Relaxed structures: HgGeF6

In HgGeF6, every Ge atom was replaced by Si or Pb. Each began in the structure of HgGeF6, and the atoms and the lattice relaxed within its symmetry.

HgGeF6 (R-3), relaxed in vdW-DF2 (VASP):
{"group": "R-3", "cell": {"a": 5.209, "c": 14.644}, "sites": [["F", "18f", 0.0271, 0.7222, 0.4265], ["Ge", "3b", 0, 0, 0.5], ["Hg", "3a", 0, 0, 0]]}

HgGeF6 (R-3), relaxed in r2SCAN+rVV10 (our DFT code):
{"group": "R-3", "cell": {"a": 5.019, "c": 14.142}, "sites": [["F", "18f", 0.0266, 0.6369, 0.0931], ["Ge", "3b", 0, 0, 0.5], ["Hg", "3a", 0, 0, 0]]}

HgGeF6 (R-3), relaxed in PBE0 (our DFT code):
{"group": "R-3", "cell": {"a": 5.338, "c": 14.222}, "sites": [["F", "18f", 0.0176, 0.284, 0.5731], ["Ge", "3b", 0, 0, 0.5], ["Hg", "3a", 0, 0, 0]]}

HgGeF6 (R-3), relaxed in PBEsol+D3 (SIESTA):
{"group": "R-3", "cell": {"a": 5.026, "c": 14.033}, "sites": [["F", "18f", 0.0152, 0.6226, 0.0917], ["Ge", "3b", 0, 0, 0.5], ["Hg", "3a", 0, 0, 0]]}

HgSiF6 (R-3), relaxed in r2SCAN (our DFT code):
{"group": "R-3", "cell": {"a": 5.005, "c": 13.781}, "sites": [["F", "18f", 0.0216, 0.7348, 0.4292], ["Hg", "3a", 0, 0, 0], ["Si", "3b", 0, 0, 0.5]]}

HgSiF6 (R-3), relaxed in vdW-DF2 (VASP):
{"group": "R-3", "cell": {"a": 5.102, "c": 14.152}, "sites": [["F", "18f", 0.029, 0.2915, 0.4294], ["Hg", "3a", 0, 0, 0], ["Si", "3b", 0, 0, 0.5]]}

HgSiF6 (R-3), relaxed in r2SCAN+rVV10 (our DFT code):
{"group": "R-3", "cell": {"a": 4.923, "c": 13.692}, "sites": [["F", "18f", 0.034, 0.7376, 0.4288], ["Hg", "3a", 0, 0, 0], ["Si", "3b", 0, 0, 0.5]]}

HgSiF6 (R-3), relaxed in PBE0 (our DFT code):
{"group": "R-3", "cell": {"a": 5.209, "c": 13.811}, "sites": [["F", "18f", 0.0118, 0.7406, 0.5706], ["Hg", "3a", 0, 0, 0], ["Si", "3b", 0, 0, 0.5]]}

HgSiF6 (R-3), relaxed in PBEsol+D3 (SIESTA):
{"group": "R-3", "cell": {"a": 4.897, "c": 13.61}, "sites": [["F", "18f", 0.0241, 0.6159, 0.0944], ["Hg", "3a", 0, 0, 0], ["Si", "3b", 0, 0, 0.5]]}

HgPbF6 (R-3), relaxed in vdW-DF2 (VASP):
{"group": "R-3", "cell": {"a": 5.389, "c": 16.146}, "sites": [["F", "18f", 0.0027, 0.3516, 0.0883], ["Hg", "3a", 0, 0, 0], ["Pb", "3b", 0, 0, 0.5]]}

HgPbF6 (R-3), relaxed in PBE0 (our DFT code) (doubtful: it relaxed to a cell whose proportions differ from the given one's by over 8%):
{"group": "R-3", "cell": {"a": 5.737, "c": 15.258}, "sites": [["F", "18f", 0.0189, 0.3999, 0.2451], ["Hg", "3a", 0, 0, 0], ["Pb", "3b", 0, 0, 0.5]]}

HgPbF6 (R-3), relaxed in PBEsol+D3 (SIESTA):
{"group": "R-3", "cell": {"a": 5.151, "c": 15.737}, "sites": [["F", "18f", 0.0116, 0.649, 0.9129], ["Hg", "3a", 0, 0, 0], ["Pb", "3b", 0, 0, 0.5]]}

HgSiF6 (R-3), held on the lattice of HgGeF6, relaxed in r2SCAN (our DFT code):
{"group": "R-3", "cell": {"a": 5.108, "c": 14.235}, "sites": [["F", "18f", 0.0042, 0.7308, 0.569], ["Hg", "3a", 0, 0, 0], ["Si", "3b", 0, 0, 0.5]]}

HgSiF6 (R-3), held on the lattice of HgGeF6, relaxed in vdW-DF2 (VASP):
{"group": "R-3", "cell": {"a": 5.21, "c": 14.641}, "sites": [["F", "18f", 0.0045, 0.275, 0.4313], ["Hg", "3a", 0, 0, 0], ["Si", "3b", 0, 0, 0.5]]}

HgSiF6 (R-3), held on the lattice of HgGeF6, relaxed in r2SCAN+rVV10 (our DFT code):
{"group": "R-3", "cell": {"a": 5.019, "c": 14.142}, "sites": [["F", "18f", 0.011, 0.7297, 0.4306], ["Hg", "3a", 0, 0, 0], ["Si", "3b", 0, 0, 0.5]]}

HgSiF6 (R-3), held on the lattice of HgGeF6, relaxed in HSE06 (our DFT code):
{"group": "R-3", "cell": {"a": 5.349, "c": 14.222}, "sites": [["F", "18f", 0.0458, 0.7673, 0.5689], ["Hg", "3a", 0, 0, 0], ["Si", "3b", 0, 0, 0.5]]}

HgSiF6 (R-3), held on the lattice of HgGeF6, relaxed in PBE0 (our DFT code):
{"group": "R-3", "cell": {"a": 5.346, "c": 14.238}, "sites": [["F", "18f", 0.0461, 0.7673, 0.5688], ["Hg", "3a", 0, 0, 0], ["Si", "3b", 0, 0, 0.5]]}

HgSiF6 (R-3), held on the lattice of HgGeF6, relaxed in PBEsol+D3 (SIESTA):
{"group": "R-3", "cell": {"a": 5.025, "c": 14.032}, "sites": [["F", "18f", 0.0291, 0.2942, 0.4292], ["Hg", "3a", 0, 0, 0], ["Si", "3b", 0, 0, 0.5]]}
